Relaxed surfaces of Ba2ZrO4 (I4/mmm)

Miller indices refer to the conventional cell with roughly a = 4.2 Å, c = 13.4 Å. A slab's termination, or an adsorbate's site, needn't be the most stable one. Unless it was free, the lattice is the bulk crystal's, which may come from another functional.

A (001) slab (4 Ba, 8 O and 2 Zr atoms), relaxed in PBEsol:
14
Lattice="4.1717 0 0 0 4.1717 0 0 0 26.681" pbc="T T F"
O 0 0 7.931
Ba 2.086 2.086 8.067
Zr 0 0 9.985
O 2.086 0 9.989
O 0 2.086 9.989
Ba 2.086 2.086 11.982
O 0 0 12.123
O 2.086 2.086 14.558
Ba 0 0 14.699
O 2.086 0 16.693
O 0 2.086 16.693
Zr 2.086 2.086 16.696
Ba 0 0 18.614
O 2.086 2.086 18.75

A (101) slab (16 Ba, 32 O and 8 Zr atoms), relaxed in PBEsol:
56
Lattice="7.2866 0 0 2.3883 7.9942 0 0 0 31.7246" pbc="T T F"
O 3.213 7.7 8.013
Ba 2.88 1.087 8.603
Ba 4.209 5.458 8.679
O 5.191 0.552 9.544
O 3.027 3.41 9.496
O 6.497 4.61 9.616
Zr 7.144 0.01 9.699
O 7.878 1.989 9.976
Zr 8.375 4.017 9.998
O 1.876 5.943 9.999
O 4.336 7.427 10.592
Ba 5.454 2.643 11.19
Ba 6.709 6.721 11.328
O 6.695 0.175 11.904
O 8.258 4.048 11.972
Ba 1.704 1.457 12.472
Ba 3.029 5.793 12.498
O 5.436 4.8 13.063
O 4.165 1 13.3
Zr 6.072 0.362 13.853
O 6.773 2.321 13.879
Zr 7.302 4.328 13.888
O 7.84 6.352 13.864
O 3.132 7.685 14.441
O 1.896 3.858 14.716
Ba 4.279 3.047 15.252
Ba 5.502 7.083 15.331
O 6.598 4.545 15.821
O 5.587 0.523 15.904
Ba 9.072 5.978 16.394
Ba 0.619 2.02 16.472
O 3.002 1.209 17.009
O 4.155 5.377 17.284
Zr 4.883 0.739 17.837
O 5.411 2.746 17.846
Zr 6.113 4.705 17.871
O 6.733 6.709 17.861
O 8.02 4.067 18.425
O 6.749 0.267 18.662
Ba 4.258 7.268 19.227
Ba 3.194 3.61 19.252
O 3.926 1.019 19.753
O 5.49 4.892 19.821
Ba 7.864 6.341 20.396
Ba 6.731 2.425 20.535
O 2.951 5.634 21.133
Zr 3.81 1.051 21.726
O 4.307 3.079 21.748
O 5.411 7.119 21.726
Zr 5.041 5.057 22.025
O 5.688 0.458 22.108
O 1.871 1.658 22.229
O 6.993 4.515 22.181
Ba 3.078 7.603 23.046
Ba 2.018 3.98 23.122
O 4.073 5.362 23.712

A (101) slab (24 Ba, 48 O and 12 Zr atoms), relaxed in PBEsol:
84
Lattice="7.2866 0 0 2.3883 7.9942 0 0 0 39.6869" pbc="T T F"
O 3.214 7.694 8.01
Ba 2.88 1.081 8.6
Ba 4.208 5.451 8.675
O 5.191 0.545 9.543
O 3.025 3.404 9.49
O 6.496 4.603 9.616
Zr 7.143 0.003 9.697
O 7.878 1.982 9.975
Zr 8.375 4.01 9.997
O 1.876 5.936 9.996
O 4.336 7.419 10.589
Ba 5.455 2.634 11.191
Ba 6.709 6.714 11.327
O 6.698 0.165 11.899
O 8.262 4.043 11.972
Ba 1.703 1.451 12.468
Ba 3.031 5.791 12.495
O 5.433 4.798 13.078
O 4.163 0.991 13.289
Zr 6.072 0.351 13.852
O 6.763 2.318 13.87
Zr 7.31 4.322 13.889
O 7.85 6.34 13.86
O 3.137 7.695 14.446
O 1.895 3.831 14.724
Ba 4.29 3.036 15.243
Ba 5.508 7.077 15.337
O 6.589 4.542 15.817
O 5.547 0.516 15.879
Ba 1.801 5.968 16.431
Ba 0.608 2.004 16.459
O 2.97 1.179 17.157
O 4.175 5.386 17.3
O 5.417 2.731 17.826
Zr 4.906 0.71 17.856
Zr 6.093 4.702 17.852
O 6.765 6.681 17.869
O 8.013 4.041 18.398
O 6.822 0.226 18.575
Ba 4.301 7.404 19.239
Ba 3.102 3.444 19.27
O 4.237 0.913 19.827
O 5.56 4.868 19.859
Ba 6.694 2.337 20.417
Ba 7.884 6.371 20.448
O 2.975 5.555 21.112
O 1.783 1.74 21.289
Zr 3.703 1.079 21.835
Zr 4.89 5.071 21.831
O 5.42 7.094 21.818
O 4.38 3.05 21.861
O 5.622 0.395 22.387
O 6.827 4.602 22.529
Ba 1.902 3.777 23.228
Ba 3.098 7.807 23.256
O 4.249 5.265 23.808
O 3.208 1.239 23.87
Ba 6.677 6.698 24.35
Ba 5.507 2.745 24.444
O 0.615 1.95 24.963
O 9.048 6.08 25.241
Zr 2.486 1.459 25.798
O 3.033 3.463 25.817
Zr 3.724 5.43 25.835
O 4.335 7.435 25.827
O 5.634 4.79 26.398
O 4.363 0.983 26.609
Ba 8.093 4.33 27.219
Ba 9.154 7.984 27.192
O 1.535 1.738 27.715
O 3.099 5.616 27.788
Ba 5.476 7.061 28.36
Ba 4.342 3.147 28.496
O 7.849 6.356 29.098
Zr 1.422 1.77 29.69
O 1.919 3.798 29.712
O 3.022 7.839 29.691
Zr 2.653 5.778 29.99
O 3.301 1.178 30.07
O 4.606 5.235 30.144
O 6.772 2.377 30.197
Ba 5.588 0.33 31.012
Ba 6.917 4.7 31.086
O 8.971 6.082 31.676

A (110) slab (8 Ba, 16 O and 4 Zr atoms), relaxed in PBEsol:
28
Lattice="5.8996 0 0 -2.9498 6.6628 0 0 0 27.5993" pbc="T T F"
O 4.019 0 8.336
Zr 5.661 0 9.388
O 0.215 2.011 9.399
Ba 2.851 2.024 9.407
Ba -0.099 4.639 9.407
O 3.164 4.651 9.399
O 1.655 0 10.698
O 4.625 0 11.064
Zr 2.915 0 12.303
Ba 0.018 1.956 12.341
O 3.001 2.111 12.282
O 0.051 4.552 12.282
Ba 2.968 4.707 12.341
O 1.406 0 13.702
O 4.356 0 13.897
Zr 5.864 0 15.297
Ba 2.968 1.956 15.258
O 0.051 2.111 15.317
O 3.001 4.552 15.317
Ba 0.018 4.707 15.258
O 1.675 0 16.535
O 4.605 0 16.901
Zr 2.711 0 18.211
Ba -0.099 2.024 18.192
O 3.164 2.011 18.2
Ba 2.851 4.639 18.192
O 0.215 4.651 18.2
O 1.069 0 19.263

A (211) slab (24 Ba, 48 O and 12 Zr atoms), relaxed in PBEsol:
84
Lattice="9.3282 0 0 -3.7313 13.4556 0 0 0 26.8857" pbc="T T F"
O -1.891 13.34 8.083
O 2.606 5.059 8.18
O 3.25 8.728 8.335
Ba 0.006 4.658 8.4
Ba 2.853 11.418 8.439
Ba 3.046 1.95 8.74
O 0.341 2.215 8.93
O 7.338 6.533 8.915
Zr 2.727 6.897 8.891
O 0.959 13.309 8.873
Zr 0.14 0.145 8.982
O 5.271 11.509 9.148
Ba 5.646 8.93 9.501
O 7.469 0.308 9.692
O 0.966 6.937 9.733
Ba -0.864 11.767 9.918
Ba 5.732 4.906 10.185
Zr 5.607 0.384 10.541
O 5.308 2.401 10.509
O 3.869 6.784 10.488
Zr -1.001 7.103 10.544
O -1.08 9.148 10.506
O 0.88 0.1 10.815
O -0.804 4.868 10.895
O 2.047 11.599 10.879
Ba 8.497 2.337 11.391
Ba 1.802 9.121 11.443
O 3.738 0.255 11.643
O 6.553 7.052 11.629
Ba 4.614 11.918 11.841
Ba 1.78 5.184 11.945
O 4.66 9.27 12.001
O 1.774 2.598 12.413
O 6.577 0.5 12.535
O -0.02 7.223 12.475
Zr 4.681 7.233 12.532
Zr 1.933 0.505 12.571
O 4.675 5.142 12.748
O -1.895 11.894 13.021
Ba 4.625 2.555 13.145
Ba -1.875 9.303 13.168
O 2.778 7.379 13.31
O 0.02 0.642 13.576
Ba 7.501 5.466 13.741
Ba 0.942 12.174 13.718
O 0.963 9.583 13.865
O 7.452 2.88 14.138
Zr 0.866 7.516 14.315
O 2.819 0.798 14.411
Zr 7.445 0.788 14.354
O 5.55 7.521 14.351
O 1.025 5.424 14.472
Ba 1.018 2.837 14.941
O 3.735 12.207 14.885
Ba 3.782 9.559 15.045
O -0.939 7.766 15.243
O 5.574 0.969 15.256
Ba -2.735 12.356 15.443
Ba 3.63 5.684 15.495
O 3.603 3.153 15.99
O 6.348 9.878 16.006
O 1.919 7.921 16.071
Zr 3.799 0.918 16.341
Zr 6.519 7.637 16.345
O 8.257 1.237 16.398
O 6.819 5.62 16.377
O 0.147 12.329 16.38
Ba 6.394 3.115 16.701
Ba -0.068 9.71 16.968
O 1.832 1.084 17.153
O 4.658 7.713 17.194
Ba 2.75 12.547 17.384
O 3.124 9.967 17.737
Zr 2.659 7.876 17.904
Zr 0.071 1.124 17.994
O 4.788 1.488 17.971
O 2.458 5.806 17.955
O -1.892 8.168 18.012
Ba -0.247 6.072 18.145
Ba 5.542 10.058 18.447
Ba 2.792 3.363 18.485
O 5.145 12.749 18.551
O 0.193 2.962 18.705
O 0.959 8.137 18.803

A (312) slab (16 Ba, 32 O and 8 Zr atoms), relaxed in PBEsol with the first 21 atoms held:
56
Lattice="7.2866 0 0 2.51 12.2968 0 0 0 26.1817" pbc="T T F"
Zr 2.51 9.466 11.402
Ba 6.69 4.014 11.782
O 4.438 10.216 11.811
O 5.495 1.427 12.049
O 3.107 7.575 12.049
O 1.776 4.935 12.286
Ba 6.81 11.137 12.315
Zr 3.704 5.685 12.696
Ba 0.598 0.232 13.076
O 5.633 6.434 13.105
O 4.301 3.794 13.343
O 9.199 9.942 13.343
O 2.97 1.154 13.58
Ba 8.005 7.355 13.609
Zr 4.898 1.903 13.99
O 6.827 2.652 14.399
Ba 4.302 8.747 14.37
O 5.495 0.012 14.637
O 3.107 6.16 14.637
Ba 1.912 3.573 14.903
O 6.674 9.669 14.874
Ba 0.614 3.007 8.199
O 6.89 0.247 8.302
O 4.255 6.584 8.415
Ba 8.233 10.31 8.594
O 2.846 4.027 8.779
Zr 4.773 4.789 8.898
O 6.862 5.15 9.067
O 5.454 2.782 9.389
O 3.109 9.272 9.433
Ba 4.241 11.645 9.464
Ba 1.906 6.429 9.608
O 6.768 12.162 9.772
Zr 6.016 0.933 10.013
Ba 5.347 7.843 10.397
O 0.756 1.746 10.472
O 4.43 5.201 10.825
O 7.853 8.756 10.774
O 9.228 11.401 10.879
Ba 3.122 2.639 11.052
Zr 8.701 10.467 15.39
O 3.295 11.237 15.5
Ba 5.608 5.03 15.629
O 4.324 2.472 15.975
O 1.947 8.518 16.051
Ba 5.627 12.038 16.073
O 7.949 6.086 16.159
Zr 2.68 6.643 16.498
O 4.604 7.341 16.622
O 7.827 10.94 17.132
Ba 6.602 1.043 17.19
Ba 6.847 8.427 17.203
O 1.85 1.813 17.324
O 3.235 4.832 17.331
Zr 3.467 2.851 17.747
O 4.888 2.087 18.723

A (310) slab (16 Ba, 32 O and 8 Zr atoms), relaxed in PBEsol with the first 16 atoms held:
56
Lattice="9.3755 0 0 0.0945 9.3751 0 0 0 26.3536" pbc="T T F"
O 8.911 0.469 11.858
O 4.271 5.156 11.858
Ba 2.321 0.441 12.517
O 4.164 2.266 12.517
Zr 5.663 3.75 12.517
O 7.162 5.234 12.517
Ba 9.005 7.059 12.517
O 7.055 2.344 13.177
O 2.415 7.031 13.177
Zr 8.447 0.938 13.836
O 0.571 2.421 13.836
Ba 2.414 4.246 13.836
Ba 5.2 7.004 13.836
O 7.043 8.829 13.836
O 5.199 4.219 14.496
O 0.559 8.906 14.496
O 0.879 8.583 8.101
O 4.858 1.988 8.338
O 7.433 4.537 8.338
Zr 6.632 2.772 8.677
Ba 0.43 6.208 8.696
Ba 3.258 9.007 8.696
O 3.296 6.141 9.195
O 7.941 1.449 9.315
Zr 0.106 9.363 9.754
Ba 3.29 3.346 9.927
Ba 6.091 6.119 9.927
O 1.609 1.372 10.036
O 8.081 7.78 10.036
O 6.091 3.317 10.511
O 1.47 7.986 10.666
O 1.341 5.055 11.133
Zr 2.862 6.579 11.13
O 4.401 8.086 11.133
Ba 6.212 0.422 11.308
Ba 8.985 3.168 11.308
Ba 5.23 1.399 15.168
Ba 8.019 4.16 15.168
O 0.51 5.922 15.216
Zr 1.941 7.51 15.202
O 3.544 8.925 15.216
O 7.953 1.437 15.767
O 3.352 6.085 15.879
Zr 4.798 4.624 16.397
O 3.097 3.458 16.605
O 5.981 6.313 16.605
Ba 1.314 1.337 16.657
Ba 8.12 8.075 16.657
O 6.092 3.317 17.144
O 1.602 7.852 17.157
O 6.065 0.373 17.42
O 9.036 3.314 17.42
Ba 1.384 5.131 17.533
Ba 4.325 8.043 17.533
Zr 7.543 1.851 17.699
O 8.837 0.544 18.29

A (213) slab (24 Ba, 48 O and 12 Zr atoms), relaxed in PBEsol:
84
Lattice="9.3282 0 0 -1.8656 14.4533 0 0 0 26.2071" pbc="T T F"
O 5.644 8.322 7.424
O 6.669 1.417 7.683
Ba 7.607 9.684 8.279
O -1.535 12.039 8.575
Ba 0.568 13.006 8.709
O 0.737 0.784 8.948
Ba 8.426 2.656 8.905
Zr 5.517 0.672 8.987
Ba 1.803 5.853 8.983
O -0.044 7.738 8.952
Zr 4.669 7.84 8.961
O 2.825 8.436 9.434
O 3.721 1.412 9.478
O 3.801 13.235 9.505
O 4.565 5.971 9.631
O 1.544 3.561 9.908
O 1.069 10.741 9.945
Ba 6.57 13.474 10.052
O 5.742 8.799 10.315
Zr 1.832 1.506 10.424
Zr 0.943 8.775 10.382
O 6.484 1.499 10.514
Ba 7.59 6.563 10.606
Ba 3.64 10.93 10.621
Ba 4.646 3.659 10.787
O 0.219 14.008 11.24
O 1.122 6.7 11.29
O 7.436 4.112 11.398
O -0.87 9.056 11.398
O -0.001 1.748 11.521
O 6.511 11.448 11.688
O 2.822 2.287 12.22
Ba 3.682 7.249 12.239
O 1.948 9.3 12.224
Zr 6.575 9.475 12.194
Ba 2.735 14.443 12.24
Zr 7.487 2.137 12.302
Ba -0.015 11.587 12.289
Ba 0.895 4.28 12.392
O 6.535 7.397 12.861
O 2.948 11.974 12.959
O 5.579 2.639 13.139
O 4.682 9.645 13.068
O 7.313 0.31 13.248
O 3.726 4.887 13.346
Ba 0.038 8.004 13.815
Ba 0.947 0.697 13.918
Zr 2.774 10.147 13.905
Zr 3.686 2.809 14.013
O 8.313 2.984 13.983
Ba 6.579 5.034 13.968
O 7.439 9.997 13.987
Ba 5.66 12.294 13.967
O 3.75 0.836 14.519
O 0.933 10.536 14.687
O 1.803 3.228 14.809
O 2.825 8.172 14.809
O -0.189 5.584 14.918
O -1.152 12.729 14.967
Ba 5.615 8.625 15.421
Ba 6.621 1.354 15.586
Ba 2.671 5.72 15.601
O 3.777 10.785 15.693
Zr -0.01 3.509 15.825
Zr -0.9 10.778 15.784
O 4.519 3.485 15.893
Ba 1.825 13.263 16.156
O -0.137 1.542 16.262
O -0.612 8.723 16.3
O 5.696 6.313 16.576
O 6.54 10.872 16.729
O 4.594 13.502 16.703
O 7.436 3.848 16.774
Zr 5.592 4.444 17.246
Ba 8.458 6.431 17.224
Zr 4.744 11.612 17.22
O 0.977 4.546 17.255
Ba 1.835 9.627 17.302
O 0.196 11.5 17.259
Ba -1.5 13.731 17.498
O 2.468 0.245 17.632
Ba 2.654 2.6 17.928
O 3.592 10.867 18.524
O 4.617 3.962 18.783
